Relaxed structures: amorphous SiO2/HfO2 with an oxide layer of 75% Lu and 25% Ta

Each slab has the added oxide between SiO2 below and HfO2 above. Learned potentials melted, quenched and relaxed it. DFT then relaxed only its middle, for up to 12 steps.

A slab (Hf24Lu6O110Si24Ta2), relaxed in r2SCAN:
166
Lattice="10.5 0 0 0 10.5 0 0 0 29" pbc="T T F"
O 9.397 2.346 5.097
O 0.727 4.237 5.13
O 8.346 4.826 5.104
Si 9.644 3.925 5.499
O 1.41 1.772 5.567
O 10.32 10.194 5.588
O 6.551 6.678 5.71
O 3.377 3.662 5.774
Si 10.37 1.303 5.883
Si 1.814 3.294 5.977
O 2.364 9.515 6.092
Si 7.235 5.285 6.22
O 4.699 8.564 6.316
O 6.019 4.172 6.365
Si 0.819 9.331 6.543
O 4.219 6.012 6.635
Si 5.361 7.169 6.702
Si 4.443 4.417 6.758
O 0.429 7.787 6.871
O 9.6 4.135 7.086
Si 3.451 9.07 7.22
O 9.992 1.498 7.465
O 1.483 3.366 7.575
O 7.773 5.666 7.73
O 0.869 9.965 8.043
O 2.749 7.837 8.058
Si 0.24 4.218 8.204
Si 1.226 7.245 8.22
O 5.928 7.349 8.23
O 4.053 10.207 8.223
O 4.112 3.984 8.283
O 0.948 5.666 8.316
Si 10.428 0.563 8.718
Si 7.202 6.63 8.974
O 8.345 7.706 9.305
O 9.28 10.129 9.35
O 3.373 1.613 9.546
O 0.446 7.882 9.512
Si 3.693 3.191 9.591
Si 4.185 0.225 9.735
O 10.232 3.742 9.652
O 0.705 1.377 9.86
Si 9.537 8.598 9.948
O 2.271 3.694 10.159
O 5.628 0.788 10.338
Si 0.894 2.881 10.368
O 6.777 5.981 10.443
O 4.891 3.358 10.679
O 3.566 9.644 10.754
Si 5.527 2.04 11.408
O 4.904 7.428 11.354
O 9.473 8.797 11.523
Si 6.177 6.569 11.898
Si 3.792 8.478 11.88
O 0.822 2.804 11.967
O 2.401 7.64 12.088
O 6.86 2.489 12.192
O 2.507 4.916 12.471
O 4.492 1.624 12.568
O 7.207 7.478 12.719
O 5.614 5.468 13.047
O 0.704 0.472 13.147
O 9.082 2.032 13.074
Lu 2.909 2.979 13.102
Si 2.269 6.349 13.057
Si 0.139 1.977 13.169
Lu 8.45 9.014 13.223
O 4.256 9.09 13.283
Si 7.561 1.857 13.515
O 7.12 0.302 13.668
O 0.834 6.443 13.872
O 3.472 6.508 14.213
Lu 4.911 0.202 14.312
O 0.833 2.768 14.405
Si 4.727 5.405 14.433
O 2.928 1.131 14.524
O 4.089 3.898 14.655
O 10.126 8.951 14.654
O 7.371 2.631 14.946
Ta 1.149 0.018 14.986
O 1.993 8.864 15.344
Ta 0.443 7.386 15.441
O 9.97 0.763 15.676
O 5.234 5.984 15.866
Lu 3.809 7.779 16.086
O 5.119 9.502 16.102
O 5.409 1.673 16.28
Lu 3.342 2.51 16.336
Hf 0.055 2.639 16.345
O 9.456 6.704 16.267
Si 6.796 2.52 16.479
O 1.842 6.675 16.545
O 1.796 0.904 16.591
O 9.228 3.961 16.661
O 1.595 3.782 16.856
O 6.659 3.904 17.322
O 7.558 1.632 17.652
O 3.868 4.053 17.947
Hf 8.896 5.485 17.899
O 0.341 9.219 17.937
Hf 5.323 10.316 17.941
O 3.863 6.653 18.041
O 3.457 9.262 17.978
O 7.17 9.451 18.007
Hf 2.131 5.36 18.142
O 7.162 6.553 18.058
O 3.668 1.331 18.215
O 0.096 1.64 18.175
Hf 5.484 5.376 18.233
Lu 9.029 10.488 18.185
Hf 1.895 0.02 18.507
O 0.218 6.051 18.461
O 8.917 3.885 19.352
Hf 7.233 2.622 19.568
Hf 3.819 2.752 19.618
O 1.891 3.822 19.593
Hf 0.169 7.846 19.595
Hf 7.223 8.003 19.565
O 5.37 9.094 19.642
Hf 0.139 2.83 19.739
O 5.608 3.908 19.746
Hf 3.667 7.959 19.654
O 9.011 9.041 19.77
O 5.583 1.35 19.897
O 2.106 6.512 19.999
O 5.447 6.562 20.034
O 8.866 6.585 20.018
O 1.894 9.053 19.968
O 1.894 1.321 20.091
O 8.874 1.357 20.067
O 0.2 2.456 21.696
O 3.706 2.452 21.694
O 7.207 2.454 21.695
O 0.199 7.707 21.709
O 3.706 7.703 21.706
O 7.207 7.706 21.707
O 0.209 5.18 21.902
O 3.709 5.178 21.898
O 7.21 5.179 21.899
O 0.207 10.427 21.895
O 3.708 10.425 21.892
O 7.209 10.426 21.895
Hf 1.958 1.041 22.177
Hf 5.46 1.04 22.177
Hf 8.957 1.044 22.18
Hf 1.958 6.293 22.191
Hf 5.46 6.292 22.191
Hf 8.958 6.296 22.195
Hf 0.208 3.704 23.283
Hf 3.709 3.703 23.28
Hf 7.209 3.703 23.283
Hf 0.207 8.96 23.29
Hf 3.708 8.959 23.287
Hf 7.208 8.958 23.289
O 1.957 2.41 23.648
O 5.458 2.409 23.649
O 8.957 2.411 23.655
O 5.458 4.85 23.713
O 1.962 4.851 23.714
O 8.96 4.852 23.715
O 1.955 7.664 23.662
O 5.457 7.663 23.663
O 8.955 7.664 23.669
O 1.959 10.106 23.708
O 5.457 10.105 23.709
O 8.958 10.107 23.711

A slab (Hf24Lu6O110Si24Ta2), relaxed in r2SCAN:
166
Lattice="10.5 0 0 0 10.5 0 0 0 29" pbc="T T F"
O 9.19 0.723 5.093
O 6.332 1.3 5.072
O 3.861 0.31 5.236
O 1.359 10.039 5.319
O 3.289 8.157 5.499
O 3.444 5.372 5.652
Si 7.74 1.018 5.847
Si 4.929 1.329 5.926
Si 2.856 9.693 5.882
Si 10.483 0.13 5.964
O 4.402 2.863 6.006
Si 3.821 6.833 6.279
O 5.456 6.79 6.296
Si 3.469 4.04 6.602
O 7.414 4.981 6.565
O 7.447 10.14 6.629
O 1.947 3.514 6.651
O 8.003 7.577 6.662
O 0.426 1.409 6.834
O 7.867 2.301 6.833
O 9.841 3.925 6.8
O 9.927 9.384 6.838
Si 6.879 6.454 6.99
Si 0.567 2.962 7.226
Si 8.284 3.799 7.261
Si 8.409 9.022 7.267
O 5.157 0.792 7.46
O 3.045 9.826 7.512
O 3.082 6.84 7.757
O 3.98 4.497 8.107
O 5.314 8.679 8.28
Si 4.472 10.071 8.285
O 6.716 6.516 8.609
O 0.556 2.949 8.844
O 8.104 3.951 8.853
Si 3.344 5.769 8.918
O 8.279 9.181 8.859
Si 5.714 7.499 9.432
O 1.988 5.412 9.583
O 3.951 0.178 9.733
O 10.036 0.339 9.725
O 4.483 6.459 9.881
Si 0.137 1.795 9.974
Si 9.127 9.514 10.212
Si 8.649 4.144 10.353
O 9.606 5.495 10.567
O 10.016 8.179 10.589
O 1.587 1.729 10.715
O 9.641 2.864 10.767
Si 3.2 0.996 10.931
O 6.354 7.761 10.86
Lu 1.107 4.323 11.029
O 3.955 2.431 11.167
O 7.485 4.3 11.396
Si 9.986 6.864 11.54
O 8.241 9.92 11.476
Lu 6.254 5.93 11.953
O 2.861 0.21 12.245
O 2.912 4.711 12.2
O 0.851 6.285 12.162
Si 3.913 3.45 12.454
O 5.353 4.099 12.647
O 8.933 7.133 12.755
Si 8.525 0.208 12.909
O 10.102 0.492 12.941
O 7.628 1.525 12.916
O 0.784 3.536 13.05
Lu 1.405 1.427 13.282
Lu 7.146 3.342 13.61
O 3.39 2.656 13.769
O 7.333 5.537 13.753
Hf 1.608 5.24 13.896
Si 8.667 6.348 14.205
O 8.036 9.817 14.231
O 10.015 5.544 14.592
O 3.755 5.385 14.762
O 1.786 7.07 14.978
O 3.52 9.213 15.196
O 1.549 0.776 15.34
O 5.714 3.191 15.284
O 8.088 7.182 15.5
O 1.714 4.04 15.582
Hf 3.781 7.206 15.611
Hf 3.674 3.46 15.701
O 8.343 3.613 15.702
O 9.971 8.794 15.712
Si 8.677 9.777 15.719
O 9.418 0.73 15.985
O 5.582 7.871 16.192
Si 0.42 0.769 16.518
O 3.862 1.534 16.459
Lu 10.35 4.1 16.521
Ta 3.099 10.392 16.521
O 6.395 5.518 16.588
Si 6.885 7.041 16.59
Hf 0.773 7.705 16.623
Ta 6.829 3.645 16.756
O 7.735 9.566 17.034
O 10.405 6.088 17.258
O 1.188 9.996 17.337
O 0.604 2.12 17.358
O 2.92 7.311 17.37
O 7.066 1.997 17.614
O 4.156 3.992 17.59
O 3.863 9.7 18.103
O 7.298 7.308 18.201
O 0.303 4.16 18.651
O 7.293 4.291 18.664
O 0.459 7.932 18.664
Hf 7.312 9.387 18.999
O 9.676 0.638 19.054
Hf 3.74 7.543 19.302
Hf 0.348 6 19.358
Hf 0.414 2.31 19.463
Hf 3.809 4.335 19.483
O 6.272 0.492 19.581
Hf 7.24 2.314 19.564
O 2.457 5.932 19.613
O 5.083 5.954 19.582
Hf 0.415 9.694 19.576
O 1.802 0.714 19.691
Hf 7.202 5.975 19.735
Lu 3.917 0.273 19.968
O 5.511 8.568 19.997
O 2.236 3.236 20.133
O 5.451 3.172 20.133
O 9.075 5.874 20.14
O 8.92 8.886 20.097
O 9.064 2.936 20.178
O 2.383 8.759 20.167
O 0.34 1.876 21.728
O 3.836 1.877 21.73
O 7.338 1.877 21.729
O 0.34 7.127 21.733
O 3.837 7.126 21.733
O 7.335 7.128 21.733
O 0.337 4.398 21.921
O 3.838 4.399 21.926
O 7.338 4.399 21.924
O 0.337 9.648 21.924
O 7.337 9.648 21.927
O 3.84 9.651 21.922
Hf 2.087 3.281 22.214
Hf 5.587 3.281 22.214
Hf 9.087 3.28 22.213
Hf 2.088 8.531 22.217
Hf 5.586 8.53 22.219
Hf 9.087 8.53 22.218
Hf 0.338 0.615 23.31
Hf 3.839 0.615 23.311
Hf 7.338 0.614 23.312
Hf 0.338 5.864 23.311
Hf 3.837 5.865 23.315
Hf 7.338 5.865 23.312
O 2.086 1.905 23.686
O 5.588 1.899 23.681
O 9.087 1.9 23.682
O 2.085 4.713 23.74
O 5.588 4.709 23.743
O 9.088 4.711 23.741
O 2.087 7.155 23.689
O 5.584 7.15 23.689
O 9.088 7.151 23.687
O 2.089 9.965 23.739
O 5.587 9.959 23.748
O 9.088 9.961 23.744

A slab (Hf24Lu6O110Si24Ta2), relaxed in r2SCAN:
166
Lattice="10.5 0 0 0 10.5 0 0 0 29" pbc="T T F"
O 3.067 4.83 5.094
O 5.625 4.54 5.214
O 4.667 7.1 5.162
O 2.52 8.545 5.289
O 5.421 1.825 5.474
O 1.335 2.779 5.503
O 0.708 10.421 5.546
Si 4.436 5.567 5.608
O 0.04 7.7 5.624
O 4.965 9.688 5.606
O 9.241 5.176 5.734
Si 4.02 8.399 5.898
O 3.071 0.876 5.995
O 7.597 3.036 5.973
Si 1.106 8.886 6.006
Si 1.522 1.25 6.109
Si 5.995 3.208 6.079
Si 2.011 4.146 6.136
Si 4.64 0.647 6.24
Si 10.241 6.297 6.402
O 1.077 5.396 6.59
Si 8.636 4.002 6.704
O 4.352 5.691 7.229
O 9.753 3.099 7.445
O 2.792 3.655 7.489
O 3.855 8.33 7.528
O 5.402 3.393 7.603
O 1.316 8.785 7.633
O 1.115 1.322 7.654
O 5.012 0.699 7.824
O 9.558 6.74 7.821
O 7.817 4.798 7.86
Si 4.153 4.334 8.088
Si 10.461 2.067 8.462
Si 2.661 8.774 8.55
Si 8.626 5.834 8.79
O 9.717 0.777 9.211
Si 4.568 0.389 9.338
O 3.113 10.157 9.273
O 0.578 3.109 9.601
O 4.189 4.776 9.599
O 7.63 6.752 9.688
O 2.385 7.709 9.691
O 9.167 4.791 9.893
O 5.653 9.961 10.092
O 4.461 1.782 10.163
O 10.436 8.611 10.167
O 0.831 5.884 10.401
Si 9.724 10.103 10.39
Si 0.096 4.398 10.525
Si 1.065 7.485 10.6
O 8.172 9.795 10.75
Si 4.445 5.047 11.155
Si 7.156 6.525 11.224
Si 6.67 9.564 11.287
O 6.069 5.29 11.398
O 0.017 0.228 11.642
O 6.409 7.93 11.607
Si 4.439 2.193 11.732
O 3.735 6.362 11.696
O 3.761 3.714 11.825
O 0.02 3.967 12.048
O 1.526 7.787 12.146
O 8.364 6.28 12.277
O 5.853 2.454 12.478
O 3.689 1.113 12.655
O 6.306 10.144 12.736
Si 2.788 6.979 12.889
Si 10.273 0.797 13.176
Lu 7.704 3.165 13.236
O 8.892 1.533 13.326
O 1.158 1.587 13.481
O 3.63 8.245 13.494
Lu 1.502 3.773 13.568
Lu 2.298 10.158 13.624
O 2.338 5.794 13.827
Lu 5.791 8.465 13.879
Si 8.522 6.407 13.953
O 0.025 9.964 14.11
O 7.904 4.958 14.422
O 7.566 7.597 14.446
Lu 4.844 1.838 14.55
O 9.988 6.724 14.531
O 3.405 3.341 14.619
O 6.728 2.756 15.084
O 3.575 0.252 15.196
O 0.111 3.76 15.163
Lu 10.352 8.49 15.604
O 1.943 8.781 15.73
O 5.307 8.873 15.876
O 5.377 5.35 16.036
Hf 3.735 4.323 16.288
Hf 7.072 4.322 16.337
Ta 3.643 9.29 16.482
O 1.895 5.168 16.734
Ta 0.071 4.477 16.834
O 8.844 5.304 16.829
O 4.508 2.585 16.919
O 3.648 7.637 17.631
O 9.98 8.592 17.762
O 7.045 2.981 17.947
O 10.484 2.998 17.928
O 3.861 10.472 17.988
O 6.91 5.467 18.204
O 6.939 0.183 18.305
O 3.809 5.158 18.285
O 0.149 6.065 18.275
O 6.968 7.916 18.258
Hf 5.592 1.602 18.399
Hf 2.056 6.512 18.504
Hf 5.324 6.714 18.575
Hf 8.703 6.816 18.556
O 1.839 8.35 19.423
Hf 6.854 9.352 19.702
Hf 10.485 9.372 19.659
O 1.971 2.962 19.837
Hf 7.146 4.153 19.794
O 5.044 8.3 19.843
Hf 3.428 9.659 19.839
O 9.548 0.596 19.898
Hf -0.001 2.388 19.872
O 5.304 2.984 19.859
Hf 3.541 4.037 19.967
O 8.766 8.425 20.034
O 5.223 0.347 20.229
O 8.768 3.129 20.216
O 2.205 5.7 20.25
O 8.525 5.758 20.191
O 1.755 0.279 20.251
O 5.38 5.604 20.284
O 0.091 4.425 21.906
O 3.588 4.423 21.907
O 7.088 4.424 21.905
O 0.09 9.675 21.904
O 3.588 9.674 21.905
O 7.09 9.674 21.902
O 0.091 1.702 22.099
O 3.59 1.701 22.099
O 7.089 1.701 22.098
O 0.09 6.952 22.099
O 3.59 6.95 22.102
O 7.091 6.951 22.098
Hf 1.839 0.588 22.389
Hf 5.339 0.588 22.388
Hf 8.84 0.589 22.387
Hf 1.839 5.837 22.391
Hf 5.34 5.837 22.39
Hf 8.84 5.838 22.39
Hf 0.091 3.173 23.488
Hf 3.59 3.173 23.49
Hf 7.09 3.173 23.489
Hf 0.09 8.425 23.489
Hf 3.591 8.424 23.489
Hf 7.091 8.424 23.486
O 1.841 2.026 23.913
O 5.34 2.028 23.913
O 8.839 2.026 23.912
O 1.837 4.468 23.865
O 5.339 4.469 23.864
O 8.84 4.467 23.862
O 1.84 7.277 23.915
O 5.341 7.279 23.912
O 8.84 7.277 23.914
O 1.838 9.719 23.863
O 5.341 9.719 23.862
O 8.838 9.718 23.86

A slab (Hf24Lu6O110Si24Ta2), relaxed in r2SCAN:
166
Lattice="10.5 0 0 0 10.5 0 0 0 29" pbc="T T F"
O 4.816 9.271 5.148
O 5.303 1.534 5.274
O 2.946 6.941 5.371
O 7.318 10.379 5.359
O 1.127 8.597 5.462
O 5.71 4.229 5.575
Si 5.718 0.02 5.722
O 1.994 0.681 5.791
O 0.053 6.23 5.938
O 5.503 6.865 5.856
Si 4.252 7.87 5.864
O 3.381 3.003 6.122
O 7.854 5.862 6.074
Si 1.434 7.113 6.057
O 9.991 10.393 6.065
O 0.699 2.908 6.232
Si 5.011 2.874 6.156
O 8.59 2.023 6.349
Si 1.025 9.971 6.29
Si 8.499 0.38 6.371
Si 6.28 5.552 6.362
Si 2.096 2.129 6.548
Si 9.253 5.872 6.906
Si 9.8 2.844 7.079
O 5.594 0.103 7.345
O 3.852 8.416 7.331
O 9.397 4.352 7.445
O 5.571 2.79 7.701
O 1.685 7.072 7.676
O 1.512 9.627 7.821
O 8.112 10.235 7.814
O 6.005 5.307 7.964
O 2.183 1.842 8.152
O 9.069 6.907 8.17
Si 2.499 8.381 8.212
O 10.091 1.973 8.415
Si 6.66 10.375 8.527
Si 5.738 3.947 8.84
Si 1.017 1.938 9.26
O 6.318 9.045 9.367
O 4.249 4.009 9.541
O 6.519 1.097 9.596
Si 9.365 6.939 9.768
O 2.764 8.251 9.803
O 1.517 3.325 9.978
O 6.754 3.593 10.101
O 0.389 7.316 10.17
O 0.986 0.709 10.311
O 8.957 5.505 10.288
O 2.455 5.684 10.326
Si 2.865 4.145 10.386
O 8.541 8.173 10.43
Si 1.898 7.146 10.622
Si 6.966 8.451 10.741
Si 6.559 2.068 10.86
O 6.295 7.074 11.191
Lu 7.373 5.38 11.585
O 3.12 1.057 11.819
O 5.28 2.321 11.784
Si 1.535 0.711 11.852
O 7.722 1.632 11.888
O 6.868 9.597 11.893
O 3.129 3.768 11.958
O 2.002 7.234 12.263
Si 3.824 2.357 12.505
O 0.816 1.899 12.627
O 1.375 9.77 12.629
Si 7.515 0.225 12.855
O 9.243 5.422 12.918
Si 1.575 8.377 13.404
O 8.983 10.46 13.393
Lu 0.824 5.394 13.543
O 6.77 4.975 13.592
Lu 9.847 1.745 14.015
O 0.232 7.632 13.995
O 6.496 0.551 14.074
O 3.733 2.364 14.093
Ta 8.373 4.628 14.445
O 2.729 8.351 14.55
O 10.318 3.928 14.599
O 7.944 2.78 14.72
O 1.633 6.094 15.526
O 4.607 6.057 15.576
O 0.741 1.409 15.712
O 8.439 6.009 15.719
Hf 6.578 1.541 15.8
Lu 3.005 1.649 15.906
Hf 10.1 7.46 15.978
Ta 3.236 7.161 16.051
Lu 6.578 7.145 16.217
O 8.374 8.549 16.219
O 4.763 0.595 16.267
O 8.646 0.974 16.323
O 4.881 8.42 16.405
O 5.792 3.216 16.583
O 0.552 9.008 16.6
Si 10.085 1.604 16.811
O 2.984 3.124 17.488
O 10.099 3.025 17.556
O 10.429 6.271 17.644
O 2.828 8.299 17.738
O 6.632 0.572 17.826
Hf 4.774 4.346 17.821
O 3.155 5.784 17.779
O 6.223 5.822 17.834
Hf 8.352 9.788 17.827
Lu 1.248 4.505 17.927
Hf 4.752 9.761 17.904
O 2.85 0.386 17.961
O 10.241 0.599 18.101
O 6.844 8.481 18.271
Hf 1.234 9.529 18.433
O 9.669 8.72 18.879
O 4.896 2.957 19.296
Hf 2.989 1.809 19.452
O 8.18 2.949 19.546
Hf 6.368 6.919 19.511
Hf 10.121 6.908 19.536
Hf 3.075 7.001 19.484
O 4.685 8.207 19.491
Hf 6.601 1.748 19.55
Hf 9.938 2.023 19.617
O 1.282 2.953 19.555
O 1.396 8.129 19.838
O 8.272 0.405 19.915
O 4.775 0.453 19.865
O 1.273 5.607 19.891
O 8.27 6.138 19.938
O 1.352 0.438 20.024
O 4.735 5.643 19.957
O 3.034 1.597 21.61
O 6.53 1.594 21.611
O 10.035 1.593 21.616
O 3.036 6.847 21.617
O 6.532 6.843 21.62
O 10.031 6.843 21.62
O 3.029 4.32 21.812
O 6.53 4.319 21.811
O 10.035 4.316 21.811
O 3.03 9.572 21.815
O 6.533 9.566 21.81
O 10.031 9.567 21.807
Hf 1.28 0.183 22.096
Hf 4.783 0.181 22.098
Hf 8.281 0.182 22.097
Hf 1.282 5.432 22.104
Hf 4.781 5.434 22.105
Hf 8.284 5.433 22.102
Hf 3.031 2.844 23.197
Hf 6.53 2.846 23.195
Hf 10.032 2.847 23.198
Hf 3.031 8.097 23.201
Hf 6.533 8.095 23.202
Hf 10.032 8.099 23.199
O 1.289 1.551 23.57
O 4.783 1.551 23.569
O 8.275 1.554 23.567
O 1.28 3.991 23.63
O 4.777 3.991 23.625
O 8.283 3.993 23.622
O 1.288 6.804 23.573
O 4.782 6.801 23.579
O 8.284 6.803 23.575
O 1.277 9.244 23.624
O 4.783 9.241 23.623
O 8.283 9.245 23.623

A slab (Hf24Lu6O110Si24Ta2), relaxed in r2SCAN:
166
Lattice="10.5 0 0 0 10.5 0 0 0 29" pbc="T T F"
O 3.835 1.949 5.129
O 5.42 7.312 5.128
O 4.566 9.791 5.211
O 7.179 9.641 5.289
O 4.214 4.76 5.376
O 2.009 0.063 5.563
O 0.617 8.298 5.62
O 9.753 10.49 5.621
O 2.869 7.014 5.667
Si 5.799 8.831 5.694
Si 3.579 0.453 5.772
O 0.619 5.64 5.755
Si 4.319 6.324 5.871
O 7.817 1.751 5.978
Si 3.627 3.347 5.975
Si 8.202 0.136 6.101
Si 0.658 9.84 6.117
O 2.006 3.444 6.153
Si 1.352 7.005 6.215
O 9.778 3.491 6.263
Si 0.667 4.243 6.585
Si 8.435 2.931 6.963
O 5.976 8.555 7.287
O 3.978 0.544 7.35
O 4.425 3.103 7.371
O 7.401 4.099 7.486
O 4.625 6.351 7.474
O 0.725 9.852 7.726
O 8.092 10.269 7.696
O 1.272 7.04 7.849
Si 4.677 1.736 8.209
O 0.771 4.534 8.184
O 8.822 2.155 8.33
Si 5.634 7.336 8.3
O 6.238 1.427 8.533
Si 7.788 0.97 8.744
O 6.863 6.361 8.75
Si 7.102 4.776 8.989
Si 1.2 5.881 8.976
Si 1.109 9.668 9.266
O 3.719 1.911 9.516
O 2.725 5.981 9.539
O 2.367 8.702 9.512
O 5.775 4.127 9.647
O 4.775 7.767 9.598
Si 3.258 7.441 10.027
O 10.242 9.373 10.048
O 1.505 0.544 10.142
O 0.165 6.222 10.109
O 8.24 4.636 10.207
O 8.01 0.571 10.303
O 7.486 8.435 10.337
Si 2.737 1.496 10.723
Lu 9.366 7.589 10.888
Si 5.406 3.85 11.216
Si 7.477 9.766 11.178
O 5.677 2.251 11.427
O 1.936 2.529 11.646
O 3.934 4.3 11.574
O 3.121 7.384 11.626
O 3.646 0.55 11.71
Si 8.126 4.688 11.876
O 6.099 10.164 11.917
Lu 0.046 0.034 11.964
O 6.528 4.6 12.149
Si 5.149 0.941 12.186
O 0.673 8.463 12.249
O 8.735 6.115 12.411
O 8.621 9.536 12.374
Si 1.933 7.553 12.702
O 8.905 3.548 12.772
Hf 2.411 4.226 12.897
O 1.351 6.069 13.141
O 5.184 1.288 13.747
O 9.842 0.985 13.807
O 2.745 8.282 13.889
O 1.068 3.19 14.125
O 3.669 4.459 14.263
Lu 9.757 6.479 14.281
Ta 9.794 2.902 14.413
Lu 8.556 9.646 14.696
O 10.424 8.446 14.859
Si 5.506 0.79 15.248
O 7.861 7.44 15.231
O 9.679 4.723 15.333
Hf 4.008 8.145 15.328
O 7.105 0.642 15.472
O 4.903 9.811 15.454
O 6.992 4.877 15.594
Lu 4.965 4.127 15.85
O 5.273 6.71 15.833
O 2.209 0.605 15.98
O 4.765 1.93 16.138
O 9.099 2.406 16.147
Si 6.885 6.442 16.099
Hf 0.92 9.618 16.187
O 9.553 10.285 16.473
O 2.529 8.186 16.557
O 2.967 3.827 16.872
Ta 2.865 1.97 17.196
Lu 8.394 4.201 17.225
Hf 8.114 0.905 17.48
O 7.222 6.275 17.698
O 1.19 2.288 17.956
O 7.141 2.597 17.997
O 5.183 4.465 17.999
O 6.974 9.893 17.954
O 1.063 9.441 18.145
O 1.553 6.21 18.323
Hf 2.663 8.092 18.616
O 3.915 1.945 18.729
Hf 3.098 4.792 18.759
O 4.081 9.428 18.831
O 4.042 6.631 18.872
O 9.679 4.401 18.979
O 9.386 0.896 19.14
Hf 5.886 5.949 19.488
O 9.571 7.817 19.479
Hf 5.651 2.839 19.553
Hf 5.867 9.624 19.557
Hf 0.234 2.515 19.663
Hf 0.085 6.122 19.662
Hf 10.416 9.645 19.753
O 6.458 0.975 20.145
O 1.528 4.244 20.098
O 6.944 4.369 20.133
O 6.556 7.814 20.1
O 1.235 0.834 20.214
O 4.332 4.37 20.229
O 1.504 7.98 20.226
O 0.291 2.613 21.783
O 5.537 2.628 21.781
O 0.295 6.116 21.784
O 5.54 6.118 21.782
O 0.288 9.621 21.777
O 5.538 9.616 21.774
O 2.815 2.622 21.981
O 8.065 2.622 21.976
O 2.818 6.12 21.977
O 8.07 6.116 21.971
O 2.815 9.621 21.969
O 8.062 9.618 21.981
Hf 1.7 0.87 22.263
Hf 6.953 0.87 22.263
Hf 1.702 4.371 22.269
Hf 6.949 4.371 22.266
Hf 1.703 7.871 22.261
Hf 6.951 7.865 22.263
Hf 4.286 2.622 23.367
Hf 9.536 2.617 23.365
Hf 4.288 6.121 23.367
Hf 9.536 6.116 23.364
Hf 4.286 9.62 23.358
Hf 9.539 9.617 23.362
O 0.329 0.865 23.737
O 5.579 0.872 23.73
O 0.329 4.366 23.739
O 5.58 4.373 23.741
O 0.33 7.872 23.731
O 5.58 7.871 23.734
O 3.139 0.869 23.788
O 8.389 0.871 23.79
O 3.139 4.374 23.798
O 8.388 4.371 23.793
O 3.139 7.874 23.788
O 8.389 7.863 23.79
